Relaxed crystal structures

NaSrAlH6 (F-43m), relaxed in r2SCANh:
{"group": "F-43m", "cell": {"a": 7.379}, "sites": [["Na", "4a", 0, 0, 0], ["Sr", "4b", 0.5, 0.5, 0.5], ["Al", "4c", 0.25, 0.25, 0.25], ["H", "24g", 0.0155, 0.25, 0.25]]}

Sr2MgH6 (P-3m1), relaxed in r2SCANh:
{"group": "P-3m1", "cell": {"a": 5.466, "c": 4.186}, "sites": [["Mg", "1a", 0, 0, 0], ["Sr", "2d", "1/3", "2/3", 0.7363], ["H", "6i", 0.1767, -0.1767, 0.2347]]}

SrH2 (P63/mmc), relaxed in r2SCANh:
{"group": "P6_3/mmc", "cell": {"a": 4.104, "c": 5.698}, "sites": [["Sr", "2c", "1/3", "2/3", 0.25], ["H", "2a", 0, 0, 0], ["H", "2d", "1/3", "2/3", 0.75]]}

SrLaCuH6 (P3m1), relaxed in r2SCANh:
{"group": "P3m1", "cell": {"a": 5.194, "c": 4.215}, "sites": [["Cu", "1a", 0, 0, 0], ["Sr", "1b", "1/3", "2/3", 0.7352], ["La", "1c", "2/3", "1/3", 0.2451], ["H", "3d", 0.1673, -0.1673, 0.2282], ["H", "3d", -0.1771, 0.1771, 0.767]]}

Sr2AuH3 (P-3m1), relaxed in r2SCAN:
{"group": "P-3m1", "cell": {"a": 4.16, "c": 7.259}, "sites": [["Au", "1a", 0, 0, 0], ["Sr", "2d", "1/3", "2/3", 0.3101], ["H", "1b", 0, 0, 0.5], ["H", "2d", "1/3", "2/3", 0.6558]]}

LiSrLaH6 (I4mm), relaxed in r2SCANh:
{"group": "I4mm", "cell": {"a": 3.755, "c": 14.068}, "sites": [["Li", "2a", 0, 0, 0], ["Sr", "2a", 0, 0, 0.6434], ["La", "2a", 0, 0, 0.3581], ["H", "4b", 0, 0.5, -0.0126], ["H", "4b", 0, 0.5, 0.2576], ["H", "2a", 0, 0, 0.1309], ["H", "2a", 0, 0, 0.8675]]}

SrLaCuH6 (Cm), relaxed in r2SCANh:
{"group": "Cm", "cell": {"a": 5.334, "b": 5.325, "c": 7.43, "beta": 110.91}, "sites": [["Cu", "2a", 0.064, 0, 0], ["Sr", "2a", 0.6926, 0, 0.2804], ["La", "2a", 0.4126, 0, 0.7205], ["H", "4b", 0.2872, 0.2486, 0.982], ["H", "4b", 0.5574, 0.2503, 0.5136], ["H", "2a", 0.1688, 0, 0.2415], ["H", "2a", 0.9201, 0, 0.7538]]}

SrAcCuH6 (Cm), relaxed in r2SCANh:
{"group": "Cm", "cell": {"a": 5.651, "b": 5.495, "c": 7.424, "beta": 111.91}, "sites": [["Cu", "2a", 0.085, 0, 0], ["Sr", "2a", 0.6794, 0, 0.2708], ["Ac", "2a", 0.3939, 0, 0.7116], ["H", "4b", 0.2528, 0.2429, 0.9821], ["H", "4b", 0.5335, 0.2508, 0.4985], ["H", "2a", 0.134, 0, 0.2361], ["H", "2a", 0.8858, 0, 0.7571]]}

SrLaAgH6 (I4mm), relaxed in r2SCANh:
{"group": "I4mm", "cell": {"a": 3.775, "c": 15.206}, "sites": [["Sr", "2a", 0, 0, 0], ["La", "2a", 0, 0, 0.3037], ["Ag", "2a", 0, 0, 0.6477], ["H", "2a", 0, 0, 0.5304], ["H", "2a", 0, 0, 0.8081], ["H", "4b", 0, 0.5, 0.1921], ["H", "4b", 0, 0.5, 0.4045]]}

SrYCuH6 (I4mm), relaxed in r2SCANh:
{"group": "I4mm", "cell": {"a": 3.635, "c": 13.543}, "sites": [["Cu", "2a", 0, 0, 0], ["Sr", "2a", 0, 0, 0.652], ["Y", "2a", 0, 0, 0.3695], ["H", "4b", 0, 0.5, -0.0068], ["H", "4b", 0, 0.5, 0.2732], ["H", "2a", 0, 0, 0.126], ["H", "2a", 0, 0, 0.8778]]}

SrAcCuH6 (I4mm), relaxed in r2SCANh:
{"group": "I4mm", "cell": {"a": 3.859, "c": 14.04}, "sites": [["Cu", "2a", 0, 0, 0], ["Sr", "2a", 0, 0, 0.6344], ["Ac", "2a", 0, 0, 0.3556], ["H", "4b", 0, 0.5, -0.0095], ["H", "4b", 0, 0.5, 0.2483], ["H", "2a", 0, 0, 0.1187], ["H", "2a", 0, 0, 0.8759]]}

SrAcCuH6 (P3m1), relaxed in r2SCANh:
{"group": "P3m1", "cell": {"a": 5.281, "c": 4.337}, "sites": [["Sr", "1a", 0, 0, 0], ["Ac", "1b", "1/3", "2/3", 0.4902], ["Cu", "1c", "2/3", "1/3", 0.763], ["H", "3d", 0.4931, 0.5069, 0.979], ["H", "3d", 0.8342, 0.1658, 0.5196]]}

SrAcCuH6 (C2), relaxed in r2SCANh:
{"group": "C2", "cell": {"a": 5.452, "b": 13.915, "c": 4.292, "beta": 127.57}, "sites": [["Cu", "2a", 0, 0, 0], ["Sr", "2a", 0, 0.6849, 0], ["Ac", "2a", 0, 0.3878, 0], ["H", "2b", 0, 0.2647, 0.5], ["H", "2b", 0, 0.7714, 0.5], ["H", "4c", 0.2367, 0.0455, 0.9469], ["H", "4c", 0.2022, 0.9155, 0.314]]}
